Relaxed structures: amorphous Al66Hf25Mg9 oxide

A learned potential made each cell by melting and quenching, and DFT then relaxed it at 0 K.

A cell of the glass, with its volume free (Al26Hf10Mg3O62), relaxed in r2SCAN+rVV10:
101
Lattice="10.5449 0 0 0 10.5449 0 0 0 10.5449" pbc="T T T"
Hf 10.062 8.157 0.189
O 3.024 9.657 0.16
O 8.572 9.89 0.169
O 2.206 2.072 0.424
Al 8.595 1.145 0.531
O 8.166 2.847 0.74
O 0.054 3.962 0.802
Al 3.402 5.619 0.894
O 7.633 7.281 0.894
O 2.275 6.953 0.959
Al 6.945 4.062 1.095
Al 2.609 0.465 1.24
O 4.375 0.776 1.3
O 0.631 9.469 1.254
O 5.001 6.25 1.411
Al 1.56 3.379 1.516
Hf 7.09 9.219 1.54
O 7.068 0.78 1.715
O 10.27 6.979 1.93
O 8.238 4.852 2.04
O 9.456 1.232 2.147
Al 9.45 3.304 2.128
O 2.953 4.365 2.14
O 5.612 3.36 2.158
Al 5.516 1.556 2.282
O 5.622 8.908 2.749
O 1.834 0.719 2.765
Hf 8.537 6.682 2.772
Mg 1.537 7.327 2.79
O 8.684 8.872 2.752
Al 5.094 7.273 2.898
O 0.664 3.087 3.028
Hf 10.505 10.132 2.991
Al 4.231 3.846 3.259
Al 7.914 1.22 3.398
O 3.494 7.221 3.532
O 8.457 2.89 3.707
O 6.482 6.556 3.782
O 6.148 1.231 3.909
O 3.782 2.276 4.029
Al 1.684 1.994 4.11
O 0.959 8.825 4.076
O 1.295 6.198 4.434
O 9.076 5.784 4.533
O 8.572 0.115 4.633
O 0.533 0.758 4.799
O 4.316 4.813 4.756
Al 4.837 0.791 5.055
Hf 3.016 6.528 5.349
Hf 8.806 3.862 5.415
O 3.32 10.426 5.378
Al 10.517 6.168 5.513
Al 1.661 9.718 5.455
O 1.922 2.917 5.626
Hf 6.526 6.529 5.804
Al 7.461 9.678 5.775
O 5.723 9.907 5.789
O 7.761 7.977 5.893
Al 9.763 0.577 6.078
O 10.471 4.566 6.228
O 4.785 7.367 6.224
Hf 3.851 3.423 6.279
O 2.462 8.272 6.279
O 7.323 4.731 6.352
O 5.105 1.854 6.489
Al 4.161 9.101 6.479
O 9.394 2.274 6.579
O 0.457 9.98 6.811
O 2.485 5.188 6.875
O 10.321 7.136 6.909
Al 1.238 3.718 7.129
O 8.379 10.453 7.054
O 5.051 4.457 7.632
Al 0.262 8.547 7.798
O 2.69 2.914 7.94
Al 5.914 1.672 8.07
O 7.198 2.777 8.144
O 4.088 9.636 8.136
Mg 8.867 6.658 8.219
Al 9.033 2.739 8.33
Al 6.798 4.541 8.302
O 6.846 6.49 8.272
Mg 3.596 5.46 8.455
O 0.258 3.465 8.628
O 8.644 4.543 8.738
O 9.225 8.645 8.743
Al 8.329 10.24 8.828
O 6.589 0.23 8.887
O 9.14 1.271 9.347
O 4.637 1.835 9.332
O 1.155 8.327 9.292
O 4.008 7.023 9.537
Al 3.156 2.786 9.606
Al 10.121 4.647 9.786
O 10.061 6.36 9.811
Hf 4.742 10.343 9.79
O 3.152 4.484 10.105
Hf 6.006 6.835 10.122
O 6.33 4.773 10.154
Al 2.635 8.043 10.164
O 5.878 8.835 10.472

A cell of the glass, with its volume free (Al26Hf10Mg4O63), relaxed in r2SCAN+rVV10:
103
Lattice="10.3449 0 0 0 10.3449 0 0 0 10.3449" pbc="T T T"
O 8.676 4.923 0.155
O 5.886 6.836 0.18
O 1.238 6.77 0.303
Al 0.09 8.168 0.315
Al 1.702 5.127 0.546
Hf 7.474 3.06 0.573
O 9.48 9.684 0.804
Hf 4.198 1.513 0.977
Al 7.712 9.783 0.986
O 3.971 8.102 1.053
O 3.258 5.524 1.207
O 8.868 7.44 1.371
O 7.936 1.125 1.478
O 0.752 1.166 1.609
O 5.711 2.506 1.579
Al 2.451 7.344 1.628
O 1.219 8.676 1.737
O 1.097 4.205 1.912
Al 5.487 7.452 1.927
O 6.73 8.886 2.182
O 2.934 2.481 2.287
Al 1.051 2.6 2.616
O 7.653 3.612 2.581
Al 0.474 10.016 2.566
O 4.426 0.418 2.73
O 5.022 4.526 2.862
Hf 3.063 4.585 3.023
O 6.741 6.433 2.959
Al 8.467 1.389 3.129
O 1.979 6.419 3.174
Al 6.04 3.13 3.285
Hf 8.357 7.494 3.324
O 9.777 2.56 3.403
O 4.534 7.297 3.444
O 9.347 5.631 3.499
O 9.278 10.189 3.619
Mg 6.035 10.007 3.666
Al 8.814 4.015 3.836
O 6.85 1.532 3.897
O 1.672 10.32 3.852
Al 0.538 6.237 4.093
Hf 3.274 1.11 4.23
Al 5.508 5.747 4.154
O 1.909 2.995 4.31
O 10.241 7.845 4.369
O 4.663 2.557 4.941
O 6.483 4.363 4.885
O 3.797 5.175 4.916
O 7.523 8.688 4.876
Al 4.427 7.907 5.071
Mg 1.429 8.863 5.124
O 4.733 9.682 5.141
Al 8.917 9.684 5.514
O 8.744 3.602 5.557
O 0.729 5.194 5.558
O 5.763 6.856 5.685
Mg 6.405 1.897 5.769
O 2.886 7.766 5.841
Al 1.234 3.495 5.859
Al 4.137 3.913 6.045
O 8.058 0.812 6.097
O 2.917 0.668 6.226
O 8.493 6.452 6.159
O 0.189 9.629 6.406
Al 7.075 7.758 6.599
O 0.344 2.259 6.664
Hf 7.353 4.782 6.67
Al 8.955 2.202 6.84
Al 10.084 5.965 6.836
Al 4.336 10.13 6.919
O 2.649 3.571 6.987
Mg 1.312 0.638 7.305
O 8.375 8.861 7.259
O 5.433 1.191 7.387
O 7.333 2.882 7.429
O 5.239 4.284 7.407
O 0.88 7.191 7.447
O 5.831 8.994 7.487
Al 2.688 7.489 7.575
O 9.401 4.7 7.849
Al 10.068 8.605 7.911
O 6.842 6.375 8.139
O 3.348 9.076 8.092
Hf 7.198 0.17 8.201
O 9.107 0.901 8.367
Al 5.673 2.762 8.575
O 3.924 6.619 8.575
Al 2.469 3.034 8.696
Al 5.351 5.584 8.906
O 1.623 1.556 9.028
O 9.399 7.508 9.202
O 0.667 9.396 9.189
O 1.324 4.236 9.43
Al 9.866 4.166 9.432
O 4.021 2.765 9.457
Hf 4.798 8.555 9.546
O 6.703 1.653 9.581
O 6.223 4.212 9.685
O 7.017 9.186 9.811
Hf 0.025 0.868 10.024
O 4.535 0.024 10.099
Hf 7.892 6.665 10.088
O 9.406 2.661 10.151

A cell of the glass, with its volume free (Al26Hf10Mg3O62), relaxed in r2SCAN+rVV10:
101
Lattice="10.4652 0 0 0 10.4652 0 0 0 10.4652" pbc="T T T"
O 2.493 3.495 0.043
Al 4.119 4.204 0.131
Hf 5.627 9.54 0.121
O 8.626 1.81 0.347
Al 6.873 2.28 0.375
Hf 0.696 8.572 0.359
O 3.92 0.575 0.664
Hf 9.448 5.805 0.707
Hf 3.408 7.021 0.687
O 9.548 10.01 0.827
O 5.33 3.033 0.877
Al 2.154 0.862 0.98
O 6.365 0.765 1.1
O 1.596 6.975 1.347
O 0.678 1.824 1.425
Al 1.575 3.347 1.505
O 9.737 7.667 1.643
O 4.519 8.429 1.614
O 7.003 8.724 1.607
O 4.021 5.268 1.66
O 1.706 9.79 1.73
Al 9.551 1.183 1.813
Al 8.634 8.935 2.242
O 0.712 4.603 2.331
Hf 4.929 1.583 2.355
O 2.804 2.294 2.484
O 8.788 5.21 2.632
Al 5.83 7.985 2.725
O 6.267 6.261 2.767
O 9.078 2.479 2.997
O 8.895 0.004 3.149
Al 5.008 5.046 3.177
Mg 1.283 6.37 3.176
Al 2.478 9.608 3.274
O 4.006 0.055 3.425
O 5.235 3.333 3.541
Al 9.912 3.974 3.528
Al 7.812 6.23 3.674
O 2.357 7.942 3.709
O 6.391 1.072 3.797
O 8.345 7.961 3.855
Al 8.165 1.419 4.118
Al 2.152 2.082 4.165
O 1.576 0.381 4.293
O 5.345 8.33 4.355
O 0.872 3.18 4.593
O 4.552 5.703 4.753
Al 4.755 9.843 4.915
O 9.748 4.936 5.039
O 1.812 5.817 5.016
O 7.655 2.789 5.244
O 7.233 5.742 5.241
O 3.437 2.322 5.36
Hf 5.649 2.362 5.383
Hf 3.254 7.154 5.42
Hf 8.775 9.128 5.554
O 8.951 0.749 5.665
O 3.246 9.279 5.709
Al 0.929 4.567 5.896
Al 1.755 10.147 5.897
O 5.237 0.493 6.127
Al 5.737 5.713 6.258
O 0.322 9.274 6.348
O 5.528 3.962 6.646
O 7.223 9.346 6.608
Al 8.379 2.061 6.733
Hf 8.673 5.418 6.701
O 9.113 7.436 6.65
Al 2.922 2.457 7.037
O 4.598 6.849 7.031
O 1.895 0.9 7.191
O 1.814 3.739 7.242
O 2.237 7.446 7.275
O 0.206 5.591 7.389
O 6.774 1.725 7.468
O 8.978 3.533 7.52
Al 6.263 10.416 7.625
O 6.973 5.875 7.72
Hf 0.317 7.603 7.759
O 4.179 2.328 8.269
Al 5.775 3.249 8.273
Al 0.655 0.487 8.404
O 9.552 1.338 8.519
Al 3.599 7.254 8.471
O 4.91 9.952 8.71
O 10.312 9.423 8.941
Mg 1.405 4.673 8.985
Mg 3.538 0.709 9.147
Al 9.032 3.005 9.282
O 5.254 4.654 9.324
Al 6.339 6.067 9.346
O 7.278 10.03 9.303
O 7.229 3.163 9.396
O 3.027 5.826 9.508
Al 8.869 0.074 9.725
O 0.01 6.946 9.678
O 5.163 7.411 9.703
O 1.689 0.666 9.762
O 2.593 8.361 9.762
O 10.12 4.168 10.06
O 7.715 6.01 10.421

A cell of the glass, with its volume free (Al26Hf9Mg4O61), relaxed in r2SCAN+rVV10:
100
Lattice="10.3617 0 0 0 10.3617 0 0 0 10.3617" pbc="T T T"
O 6.596 6.273 0.041
Al 10.059 2.169 0.149
O 1.564 6.186 0.096
Al 1.329 4.451 0.432
O 5.584 8.663 0.461
O 6.995 3.773 0.555
O 1.314 1.761 0.766
Hf 5.059 4.649 0.793
O 8.735 1.436 0.873
Al 0.42 7.28 0.91
O 9.225 6.391 0.968
O 2.942 8.511 1.021
Al 7.157 2.09 1.055
O 2.982 4.648 1.349
Al 2.873 6.569 1.376
Al 6.243 7.293 1.544
Mg 8.783 9.927 1.478
O 4.623 6.528 1.631
Al 4.396 9.354 1.598
O 4.002 0.693 1.963
O 10.014 8.486 2.105
Al 2.247 1.197 2.155
O 0.761 4.168 2.158
O 1.481 6.958 2.428
O 7.468 8.605 2.398
Al 8.699 7.202 2.485
O 5.076 3.74 2.631
O 6.617 1.685 2.697
O 7.107 6.221 2.722
Al 4.806 2.011 3.003
Al 2.345 4.179 3.012
O 1.43 10.342 3.136
O 2.805 2.472 3.263
Al 1.046 8.477 3.335
O 4.959 8.851 3.303
O 9.107 0.945 3.35
Al 10.138 4.626 3.504
O 8.542 3.808 3.563
O 9.383 6.194 3.742
Al 7.961 2.132 3.89
O 3.452 5.28 3.876
Al 6.663 8.976 3.925
Al 7.768 5.382 4.219
Al 0.063 0.398 4.271
Al 4.69 4.148 4.545
O 2.358 8.053 4.497
O 1.194 4.426 4.601
O 10.225 9.056 4.651
O 5.033 2.348 4.76
Al 3.938 8.663 4.814
O 7.009 10.325 4.962
O 6.147 5.034 5.106
O 6.992 7.734 5.145
Hf 2.462 6.066 5.516
O 0.196 1.385 5.703
O 7.702 2.511 5.666
O 4.349 10.119 5.708
O 4.294 7.201 5.812
Mg 1.689 2.832 5.889
O 0.54 6.792 5.932
O 8.39 5.269 5.985
Al 5.94 6.651 6.021
O 3.606 4.258 6.085
Hf 6.024 1.253 6.198
Al 0.395 8.517 6.22
Mg 7.725 9.134 6.516
Al 7.045 4.339 6.904
O 1.746 9.338 6.865
O 0.219 3.566 6.981
Hf 10.068 5.434 7.15
Hf 9.264 2.042 7.172
O 9.428 8.734 7.313
O 7.724 0.675 7.489
O 2.66 1.934 7.489
O 5.828 3.075 7.453
O 1.968 5.536 7.464
Hf 3.315 10.259 7.489
O 6.159 5.854 7.569
O 6.432 8.505 7.868
O 5.158 0.696 8.003
O 8.283 3.902 8.187
Hf 3.416 4.273 8.164
O 3.648 8.44 8.646
O 9.264 6.459 8.718
O 0.005 1.57 8.859
Al 5.53 2.131 8.959
Hf 5.357 7.344 9.017
Al 9.426 8.283 8.995
Al 1.799 1.798 9.134
Mg 6.906 10.034 9.139
O 2.548 0.226 9.43
O 1.948 3.565 9.366
O 4.17 5.69 9.375
O 4.469 3.207 9.785
Al 2.32 8.878 9.758
O 0.622 8.443 9.856
Hf 8.335 5.08 9.989
O 8.368 9.133 10.045
O 6.319 1.219 10.196
O 9.942 3.925 10.354

A cell of the glass, with its volume free (Al26Hf10Mg4O63), relaxed in r2SCAN+rVV10:
103
Lattice="10.6244 0 0 0 10.6244 0 0 0 10.6244" pbc="T T T"
O 9.94 0.856 0.018
Hf 6.968 0.472 0.132
O 5.866 2.552 0.064
O 3.771 4.539 0.19
O 1.967 6.779 0.23
O 7.742 4.914 0.255
O 9.647 7.349 0.438
O 0.804 3.059 0.534
Hf 9.822 9.503 0.499
Al 9.731 2.45 1.004
Al 2.195 2.125 1.085
Al 6.852 3.638 1.056
O 7.825 2.075 1.317
O 5.58 10.594 1.371
O 4.474 6.791 1.491
Mg 9.045 5.809 1.718
O 7.494 7.162 1.739
O 8.343 10.26 1.818
Hf 2.189 7.903 1.906
O 9.384 3.917 1.998
O 3.337 2.965 2.128
O 0.546 9.12 2.081
O 5.948 4.653 2.211
Hf 3.948 4.818 2.4
O 3.37 9.268 2.444
O 1.831 1.101 2.45
O 9.873 1.547 2.649
Al 5.942 6.872 2.561
Al 8.101 1.108 2.904
O 2.472 6.315 3
Mg 7.972 8.8 3.093
Hf 4.933 10.221 3.213
O 6.034 8.51 3.355
Hf 0.5 0.1 3.561
O 10.006 5.817 3.595
O 1.162 3.648 3.722
O 6.838 0.326 3.895
Hf 9.801 3.404 3.87
Mg 1.253 5.484 4.113
O 5.314 6.291 4.144
O 4.594 1.441 4.232
Hf 2.69 2.319 4.194
O 7.855 2.501 4.152
O 9.535 9.595 4.166
O 3.866 4.113 4.293
O 7.987 7.497 4.703
O 2.086 0.139 4.842
O 0.064 1.688 4.902
Al 6.253 1.777 4.891
Al 9.154 6.25 5.058
O 4.463 9.287 5.212
Al 5.106 4.968 5.299
Hf 6.031 7.971 5.505
O 9.018 4.564 5.588
Al 9.065 8.902 5.718
O 6.158 3.515 5.828
O 1.586 5.667 5.993
Al 3.067 9.945 6.031
O 10.086 7.424 6.08
O 2.404 2.715 6.172
O 7.426 9.299 6.329
Al 7.891 3.514 6.429
Al 10.316 1.212 6.496
O 6.33 6.092 6.451
O 6.258 1.039 6.58
Al 1.078 7.161 6.699
O 8.732 1.997 6.763
Al 2.437 4.346 6.836
O 4.111 4.853 6.777
O 1.996 8.736 6.814
O 9.602 10.255 6.771
Al 7.835 0.286 7.11
O 3.467 0.327 7.432
O 5.467 8.157 7.549
Al 5.531 4.165 7.699
Al 5.034 1.024 7.837
O 7.382 4.101 8.025
O 0.418 1.46 8.069
Mg 2.336 1.906 8.127
Al 6.349 6.706 8.163
O 4.685 2.708 8.34
O 1.306 7 8.397
O 1.834 3.913 8.456
Al 1.953 8.666 8.629
O 7.974 0.765 8.832
O 5.279 5.476 8.911
O 7.947 6.603 8.921
Al 9.551 1.497 9.023
Al 5.11 8.964 9.06
O 5.552 0.002 9.186
Al 8.486 4.845 9.302
O 3.48 8.438 9.428
O 10.26 5.388 9.549
O 9.436 3.153 9.61
Al 0.533 3.886 9.61
O 0.633 8.985 9.745
Al 0.389 6.953 9.927
O 5.865 7.656 10.016
Al 4.289 2.958 10.117
O 2.97 1.804 10.167
Hf 4.042 6.449 10.207
O 7.983 9.21 10.256
Al 7.672 7.465 10.531

A cell of the glass, with its volume free (Al26Hf10Mg3O62), relaxed in r2SCAN+rVV10:
101
Lattice="10.5138 0 0 0 10.5138 0 0 0 10.5138" pbc="T T T"
O 2.408 9.08 0.313
Hf 0.627 5.144 0.49
O 4.893 7.692 0.468
Al 3.094 7.503 0.595
O 7.308 3.133 0.836
O 10.163 3.336 0.92
O 8.694 0.471 1.078
O 5.653 0.557 1.143
Al 8.801 2.234 1.296
O 9.868 6.504 1.338
O 1.025 1.34 1.353
O 4.476 3.893 1.531
Al 2.102 10.454 1.452
Al 6.221 3.927 1.951
Hf 5.948 7.459 2.236
O 1.443 4.698 2.325
O 2.88 7.032 2.265
O 7.491 8.565 2.298
O 6.594 5.55 2.402
Al 5.062 0.009 2.641
O 3.367 0.461 2.683
O 1.421 9.282 2.672
Hf 0.71 2.789 2.78
O 9.072 2.061 3.048
O 4.641 8.827 2.997
Hf 8.165 10.39 3.087
Al 4.007 3.641 3.248
Mg 9.379 7.082 3.166
Al 2.909 8.546 3.395
O 2.616 2.654 3.465
Al 2.05 6.016 3.532
O 5.789 3.552 3.634
O 9.533 8.969 3.715
O 6.306 0.394 3.793
O 0.764 1.027 4.122
O 0.381 6.216 4.118
O 3.507 5.03 4.192
Al 6.685 5.239 4.23
Al 2.625 1.017 4.279
O 8.402 5.429 4.335
Al 0.576 9.699 4.263
O 6.016 6.927 4.415
O 0.04 3.442 4.686
O 2.555 7.372 4.678
O 2.434 9.786 4.827
O 8.789 0.394 4.963
Al 9.663 1.9 5.046
Al 9.95 5.067 5.008
O 3.716 1.506 5.548
Mg 5.588 0.436 5.781
Al 4.231 5.203 5.773
O 5.997 4.786 5.9
O 0.161 9.299 6.075
Al 8.783 9.461 6.115
O 7.015 9.556 6.076
O 4.659 9.152 6.243
Hf 6.181 7.811 6.261
O 8.29 2.718 6.396
Hf 2.816 8.453 6.376
O 0.08 1.578 6.617
O 8.553 7.632 6.57
O 10.288 5.111 6.728
O 4.131 6.69 6.656
Al 6.741 3.445 6.83
Al 3.746 2.43 7.039
O 3.295 4.255 6.958
O 5.537 2.207 7.094
Mg 0.881 3.385 7.09
Al 0.46 10.502 7.448
O 1.535 7.043 7.46
O 9.033 10.461 7.644
Hf 10.06 6.862 7.682
O 2.111 9.876 7.713
Al 9.132 1.901 7.787
O 2.347 2.166 8.071
O 6.142 7.224 8.24
Hf 3.075 6.089 8.376
O 6.947 4.198 8.493
O 10.297 2.941 8.706
O 3.633 7.973 8.798
O 4.704 10.115 9.103
O 7.97 1.624 9.17
Al 6.332 5.748 9.172
Al 2.949 9.718 9.244
O 0.292 0.291 9.278
O 9.928 5.714 9.378
O 9.479 8.189 9.373
Al 5.473 8.499 9.411
O 4.634 5.209 9.493
Al 6.833 2.828 9.633
Hf 8.684 10.085 9.69
Hf 1.197 2.021 9.812
O 5.078 2.545 9.803
O 7.013 9.225 9.818
O 2.229 3.806 10.233
O 2.13 6.33 10.211
Al 4.718 0.878 10.284
O 2.94 0.844 10.366
Al 3.963 3.826 10.377
Al 8.923 6.837 10.402
O 7.298 6.276 10.488
